Relaxed structures from a DFT study of the Σ33 (225)[1-10] symmetric tilt grain boundary in fcc Ir

They can include metastable forms and reference structures, such as a clean host or a free molecule. Learned potentials proposed many of the starting structures, and made any amorphous part.

One form of the boundary (Ir76), relaxed in r2SCAN:
76
Lattice="2.7188 0 0 0 15.6184 0 0 0 25.9177" pbc="T T T"
Ir 0.68 12.785 0.276
Ir 2.039 1.674 0.637
Ir 0.68 6.135 0.9
Ir 2.039 10.642 1.262
Ir 0.68 15.16 1.635
Ir 2.039 4.023 1.95
Ir 0.68 8.503 2.242
Ir 2.039 13.016 2.579
Ir 0.68 1.886 3.017
Ir 2.039 6.384 3.245
Ir 0.68 10.893 3.583
Ir 2.039 15.393 3.98
Ir 0.68 4.259 4.302
Ir 2.039 8.779 4.576
Ir 0.68 13.232 4.901
Ir 2.039 2.138 5.365
Ir 0.68 6.707 5.622
Ir 2.039 11.11 5.866
Ir 2.039 4.618 6.521
Ir 2.039 14.761 6.585
Ir 0.68 9.083 6.992
Ir 0.68 1.273 7.504
Ir 2.039 6.951 7.911
Ir 2.039 12.427 7.975
Ir 2.039 3.301 8.63
Ir 0.68 14.516 8.874
Ir 2.039 9.947 9.131
Ir 0.68 5.423 9.596
Ir 2.039 0.97 9.92
Ir 0.68 12.068 10.194
Ir 2.039 7.584 10.517
Ir 0.68 3.084 10.913
Ir 2.039 14.193 11.251
Ir 0.68 9.695 11.479
Ir 2.039 5.207 11.917
Ir 0.68 0.694 12.255
Ir 2.039 11.832 12.547
Ir 0.68 7.351 12.862
Ir 2.039 2.833 13.235
Ir 0.68 13.944 13.596
Ir 2.039 9.484 13.859
Ir 0.68 4.976 14.22
Ir 2.039 0.458 14.594
Ir 0.68 11.595 14.908
Ir 2.039 7.115 15.2
Ir 0.68 2.603 15.538
Ir 2.039 13.732 15.976
Ir 0.68 9.234 16.204
Ir 2.039 4.725 16.542
Ir 0.68 0.226 16.938
Ir 2.039 11.359 17.261
Ir 0.68 6.839 17.535
Ir 2.039 2.386 17.86
Ir 0.68 13.48 18.324
Ir 2.039 8.912 18.581
Ir 0.68 4.508 18.825
Ir 0.68 0.858 19.544
Ir 0.68 11 19.48
Ir 2.039 6.536 19.951
Ir 2.039 14.345 20.463
Ir 0.68 3.191 20.934
Ir 0.68 8.667 20.87
Ir 0.68 12.317 21.589
Ir 2.039 1.103 21.833
Ir 0.68 5.671 22.09
Ir 2.039 10.195 22.554
Ir 0.68 14.648 22.879
Ir 2.039 3.55 23.153
Ir 0.68 8.035 23.476
Ir 2.039 12.534 23.872
Ir 0.68 1.425 24.21
Ir 2.039 5.923 24.438
Ir 0.68 10.412 24.876
Ir 2.039 14.925 25.214
Ir 0.68 3.786 25.505
Ir 2.039 8.267 25.82

One form of the boundary (Ir76), relaxed in r2SCAN:
76
Lattice="2.7188 0 0 0 15.6184 0 0 0 25.9176" pbc="T T T"
Ir 0.68 10.642 0.127
Ir 2.039 15.16 0.5
Ir 0.68 4.023 0.815
Ir 2.039 8.503 1.107
Ir 0.68 13.016 1.445
Ir 2.039 1.886 1.882
Ir 0.68 6.384 2.111
Ir 2.039 10.893 2.449
Ir 0.68 15.393 2.845
Ir 2.039 4.259 3.167
Ir 0.68 8.78 3.442
Ir 2.039 13.232 3.766
Ir 0.68 2.138 4.23
Ir 2.039 6.707 4.487
Ir 0.68 11.11 4.732
Ir 0.68 4.618 5.387
Ir 0.68 14.761 5.45
Ir 2.039 9.083 5.858
Ir 2.039 1.274 6.37
Ir 0.68 6.951 6.777
Ir 0.68 12.427 6.84
Ir 0.68 3.301 7.496
Ir 2.039 14.516 7.74
Ir 0.68 9.947 7.997
Ir 2.039 5.423 8.461
Ir 0.68 0.97 8.785
Ir 2.039 12.068 9.06
Ir 0.68 7.584 9.382
Ir 2.039 3.084 9.778
Ir 0.68 14.194 10.116
Ir 2.039 9.695 10.345
Ir 0.68 5.207 10.783
Ir 2.039 0.694 11.12
Ir 0.68 11.832 11.412
Ir 2.039 7.351 11.727
Ir 0.68 2.833 12.1
Ir 2.039 13.944 12.461
Ir 0.68 9.484 12.725
Ir 2.039 4.976 13.086
Ir 0.68 0.458 13.459
Ir 2.039 11.595 13.774
Ir 0.68 7.115 14.066
Ir 2.039 2.603 14.404
Ir 0.68 13.732 14.841
Ir 2.039 9.234 15.07
Ir 0.68 4.725 15.408
Ir 2.039 0.226 15.804
Ir 0.68 11.359 16.126
Ir 2.039 6.839 16.401
Ir 0.68 2.386 16.725
Ir 2.039 13.48 17.189
Ir 0.68 8.912 17.446
Ir 2.039 4.508 17.69
Ir 2.039 11 18.346
Ir 2.039 0.858 18.409
Ir 0.68 6.536 18.817
Ir 0.68 14.345 19.328
Ir 2.039 8.667 19.736
Ir 2.039 3.191 19.799
Ir 2.039 12.317 20.455
Ir 0.68 1.103 20.699
Ir 2.039 5.671 20.956
Ir 0.68 10.195 21.42
Ir 2.039 14.648 21.744
Ir 0.68 3.55 22.019
Ir 2.039 8.035 22.341
Ir 0.68 12.534 22.737
Ir 2.039 1.425 23.075
Ir 0.68 5.923 23.304
Ir 2.039 10.412 23.742
Ir 0.68 14.925 24.079
Ir 2.039 3.786 24.371
Ir 0.68 8.267 24.686
Ir 2.039 12.785 25.059
Ir 0.68 1.674 25.42
Ir 2.039 6.135 25.684

One form of the boundary (Ir82), relaxed in r2SCAN:
82
Lattice="2.7188 0 0 0 15.6184 0 0 0 27.9225" pbc="T T T"
Ir 0 9.084 0.439
Ir 1.359 13.533 0.527
Ir 0 2.27 0.834
Ir 0 5.807 1.605
Ir 1.359 11.27 1.854
Ir 1.359 0.19 1.972
Ir 1.359 7.923 2.487
Ir 0 13.567 2.812
Ir 0 3.476 2.985
Ir 0 9.925 3.645
Ir 1.359 5.558 3.88
Ir 0 0.992 4.114
Ir 1.359 12.086 4.57
Ir 0 7.63 4.926
Ir 1.359 3.106 5.199
Ir 0 14.235 5.461
Ir 1.359 9.734 5.965
Ir 0 5.242 6.24
Ir 1.359 0.725 6.453
Ir 0 11.86 6.902
Ir 1.359 7.355 7.264
Ir 0 2.867 7.533
Ir 1.359 14.003 7.818
Ir 0 9.479 8.291
Ir 1.359 4.999 8.574
Ir 0 0.515 8.833
Ir 1.359 11.622 9.218
Ir 0 7.119 9.626
Ir 1.359 2.638 9.861
Ir 0 13.765 10.152
Ir 1.359 9.24 10.637
Ir 0 4.767 10.914
Ir 1.359 0.271 11.164
Ir 0 11.385 11.528
Ir 1.359 6.892 12.027
Ir 0 2.402 12.187
Ir 1.359 13.535 12.496
Ir 0 8.974 13.019
Ir 1.359 4.478 13.226
Ir 0 0.024 13.503
Ir 1.359 11.22 13.822
Ir 0 6.535 14.4
Ir 1.359 2.085 14.488
Ir 0 13.348 14.795
Ir 0 9.811 15.566
Ir 1.359 4.349 15.815
Ir 1.359 15.428 15.934
Ir 1.359 7.695 16.448
Ir 0 2.051 16.774
Ir 0 12.143 16.947
Ir 0 5.693 17.606
Ir 1.359 10.06 17.841
Ir 0 14.626 18.075
Ir 1.359 3.532 18.531
Ir 0 7.989 18.887
Ir 1.359 12.512 19.16
Ir 0 1.384 19.422
Ir 1.359 5.884 19.927
Ir 0 10.377 20.201
Ir 1.359 14.893 20.415
Ir 0 3.759 20.863
Ir 1.359 8.264 21.225
Ir 0 12.751 21.494
Ir 1.359 1.615 21.779
Ir 0 6.139 22.252
Ir 1.359 10.619 22.535
Ir 0 15.104 22.794
Ir 1.359 3.996 23.18
Ir 0 8.5 23.587
Ir 1.359 12.981 23.822
Ir 0 1.854 24.114
Ir 1.359 6.378 24.599
Ir 0 10.852 24.875
Ir 1.359 15.347 25.126
Ir 0 4.233 25.49
Ir 1.359 8.727 25.988
Ir 0 13.217 26.149
Ir 1.359 2.083 26.457
Ir 0 6.645 26.981
Ir 1.359 11.14 27.187
Ir 0 15.594 27.464
Ir 1.359 4.399 27.784

One form of the boundary (Ir76), relaxed in r2SCAN:
76
Lattice="2.7188 0 0 0 15.6184 0 0 0 25.8257" pbc="T T T"
Ir 0.68 12.004 -0.002
Ir 2.039 0.85 0.154
Ir 0.68 5.328 0.31
Ir 2.039 9.904 1.022
Ir 0.68 14.351 1.248
Ir 2.039 3.214 1.359
Ir 0.68 7.796 1.942
Ir 2.039 12.255 2.373
Ir 0.68 1.102 2.482
Ir 2.039 5.597 2.585
Ir 0.68 10.164 3.43
Ir 0.68 3.503 3.636
Ir 2.039 14.62 3.597
Ir 2.039 8.078 4.402
Ir 2.039 1.436 4.822
Ir 0.68 5.87 4.826
Ir 0.68 12.5 4.84
Ir 2.039 10.301 5.832
Ir 2.039 3.867 5.855
Ir 0.68 14.996 5.856
Ir 2.039 6.54 6.941
Ir 0.68 1.944 7.132
Ir 2.039 13.107 7.213
Ir 0.68 8.703 7.641
Ir 2.039 4.146 8.33
Ir 0.68 15.251 8.451
Ir 2.039 10.788 8.555
Ir 0.68 6.239 9.222
Ir 2.039 1.731 9.451
Ir 0.68 12.87 9.594
Ir 2.039 8.383 10.086
Ir 0.68 3.864 10.582
Ir 2.039 14.998 10.746
Ir 0.68 10.531 10.913
Ir 2.039 5.988 11.57
Ir 0.68 1.506 11.813
Ir 2.039 12.642 11.954
Ir 0.68 8.103 12.478
Ir 2.039 3.614 12.911
Ir 0.68 14.769 13.067
Ir 2.039 10.29 13.223
Ir 0.68 5.714 13.935
Ir 2.039 1.268 14.161
Ir 0.68 12.405 14.271
Ir 2.039 7.823 14.855
Ir 0.68 3.364 15.285
Ir 2.039 14.517 15.395
Ir 0.68 10.021 15.498
Ir 2.039 5.455 16.343
Ir 0.68 0.998 16.51
Ir 2.039 12.116 16.549
Ir 0.68 7.541 17.314
Ir 2.039 9.748 17.739
Ir 0.68 14.183 17.735
Ir 2.039 3.118 17.752
Ir 0.68 5.318 18.745
Ir 2.039 0.622 18.769
Ir 0.68 11.752 18.768
Ir 0.68 9.078 19.854
Ir 2.039 13.674 20.044
Ir 0.68 2.511 20.126
Ir 2.039 6.915 20.554
Ir 0.68 11.472 21.243
Ir 2.039 0.368 21.364
Ir 0.68 4.831 21.468
Ir 2.039 9.379 22.135
Ir 0.68 13.887 22.364
Ir 2.039 2.748 22.507
Ir 0.68 7.236 22.998
Ir 2.039 11.754 23.495
Ir 0.68 0.621 23.658
Ir 2.039 5.087 23.826
Ir 0.68 9.63 24.483
Ir 2.039 14.112 24.726
Ir 0.68 2.976 24.867
Ir 2.039 7.516 25.391

The cleaved cell (Ir76), relaxed in r2SCAN:
76
Lattice="2.7188 0 0 0 15.6184 0 0 0 38.9177" pbc="T T F"
Ir 2.043 14.573 6.648
Ir 0.683 9.799 7.108
Ir 0.683 1.019 7.538
Ir 2.043 12.117 7.773
Ir 2.043 7.564 7.968
Ir 2.043 3.162 8.453
Ir 0.683 14.239 8.844
Ir 0.683 5.428 9.225
Ir 2.043 9.839 9.276
Ir 2.043 0.836 9.841
Ir 0.683 11.946 10.178
Ir 2.043 7.443 10.497
Ir 0.683 3.003 10.74
Ir 2.043 14.08 11.168
Ir 0.683 9.58 11.537
Ir 2.043 5.102 11.7
Ir 0.683 0.58 12.164
Ir 2.043 11.72 12.524
Ir 0.683 7.233 12.782
Ir 2.043 2.732 13.06
Ir 0.683 13.842 13.548
Ir 2.043 9.366 13.879
Ir 0.683 4.871 14.035
Ir 2.043 0.344 14.528
Ir 0.683 11.484 14.887
Ir 2.043 6.995 15.114
Ir 0.683 2.498 15.37
Ir 2.043 13.607 15.938
Ir 0.683 9.112 16.198
Ir 2.043 4.616 16.364
Ir 0.683 0.089 16.903
Ir 2.043 11.223 17.289
Ir 0.683 6.716 17.433
Ir 2.043 2.281 17.663
Ir 0.683 13.365 18.288
Ir 2.043 8.775 18.541
Ir 0.683 4.365 18.638
Ir 0.683 0.953 19.473
Ir 0.683 10.85 19.54
Ir 2.043 6.386 19.785
Ir 2.043 14.433 20.344
Ir 0.683 3.294 20.861
Ir 0.683 8.422 20.854
Ir 0.683 12.447 21.481
Ir 2.043 1.22 21.747
Ir 0.683 5.798 22.008
Ir 2.043 10.254 22.297
Ir 0.683 14.764 22.778
Ir 2.043 3.676 23.074
Ir 0.683 8.167 23.455
Ir 2.043 12.636 23.76
Ir 0.683 1.543 24.107
Ir 2.043 6.042 24.365
Ir 0.683 10.52 24.716
Ir 2.043 15.029 25.113
Ir 0.683 3.907 25.407
Ir 2.043 8.391 25.763
Ir 0.683 12.885 26.093
Ir 2.043 1.769 26.442
Ir 0.683 6.252 26.737
Ir 2.043 10.751 27.073
Ir 0.683 15.26 27.46
Ir 2.043 4.133 27.745
Ir 0.683 8.639 28.107
Ir 2.043 13.142 28.392
Ir 0.683 1.984 28.774
Ir 2.043 6.51 29.043
Ir 0.683 10.975 29.398
Ir 2.043 15.502 29.859
Ir 0.683 4.36 30.066
Ir 2.043 8.862 30.495
Ir 0.683 13.354 30.694
Ir 2.043 2.29 31.013
Ir 0.683 6.749 31.346
Ir 2.043 11.3 31.601
Ir 2.043 4.689 32.27

The cleaved cell (Ir76), relaxed in r2SCAN:
76
Lattice="2.7188 0 0 0 15.6184 0 0 0 38.9177" pbc="T T F"
Ir 2.043 14.751 5.979
Ir 0.683 1.19 6.891
Ir 2.043 12.363 7.256
Ir 2.043 3.289 7.857
Ir 0.683 14.434 8.191
Ir 2.043 10.02 8.536
Ir 0.683 5.435 8.838
Ir 2.043 0.952 9.199
Ir 0.683 12.076 9.504
Ir 2.043 7.584 9.702
Ir 0.683 3.098 10.14
Ir 2.043 14.206 10.519
Ir 0.683 9.688 10.77
Ir 2.043 5.224 11.132
Ir 0.683 0.719 11.513
Ir 2.043 11.848 11.843
Ir 0.683 7.355 12.09
Ir 2.043 2.843 12.472
Ir 0.683 13.963 12.877
Ir 2.043 9.481 13.126
Ir 0.683 4.984 13.437
Ir 2.043 0.475 13.854
Ir 0.683 11.605 14.181
Ir 2.043 7.121 14.432
Ir 0.683 2.62 14.788
Ir 2.043 13.744 15.246
Ir 0.683 9.242 15.471
Ir 2.043 4.745 15.777
Ir 0.683 0.238 16.196
Ir 2.043 11.361 16.53
Ir 0.683 6.849 16.774
Ir 2.043 2.395 17.108
Ir 0.683 13.485 17.592
Ir 2.043 8.919 17.838
Ir 0.683 4.518 18.061
Ir 0.683 0.853 18.792
Ir 0.683 11.004 18.754
Ir 2.043 6.544 19.191
Ir 2.043 14.353 19.726
Ir 0.683 8.662 20.126
Ir 0.683 3.195 20.164
Ir 0.683 12.327 20.856
Ir 2.043 1.11 21.08
Ir 0.683 5.676 21.326
Ir 2.043 10.204 21.809
Ir 0.683 14.658 22.144
Ir 2.043 3.552 22.388
Ir 0.683 8.048 22.722
Ir 2.043 12.554 23.141
Ir 0.683 1.433 23.447
Ir 2.043 5.935 23.671
Ir 0.683 10.43 24.13
Ir 2.043 14.931 24.486
Ir 0.683 3.796 24.737
Ir 2.043 8.284 25.063
Ir 0.683 12.793 25.481
Ir 2.043 1.672 25.792
Ir 0.683 6.154 26.04
Ir 2.043 10.652 26.446
Ir 0.683 15.164 26.828
Ir 2.043 4.039 27.074
Ir 0.683 8.528 27.404
Ir 2.043 13.033 27.786
Ir 0.683 1.879 28.148
Ir 2.043 6.397 28.399
Ir 0.683 10.907 28.777
Ir 2.043 15.393 29.216
Ir 0.683 4.267 29.413
Ir 2.043 8.761 29.719
Ir 0.683 13.244 30.08
Ir 2.043 2.211 30.381
Ir 0.683 6.625 30.727
Ir 2.043 11.099 31.06
Ir 2.043 4.554 31.662
Ir 0.683 8.999 32.027
Ir 2.043 6.942 32.939
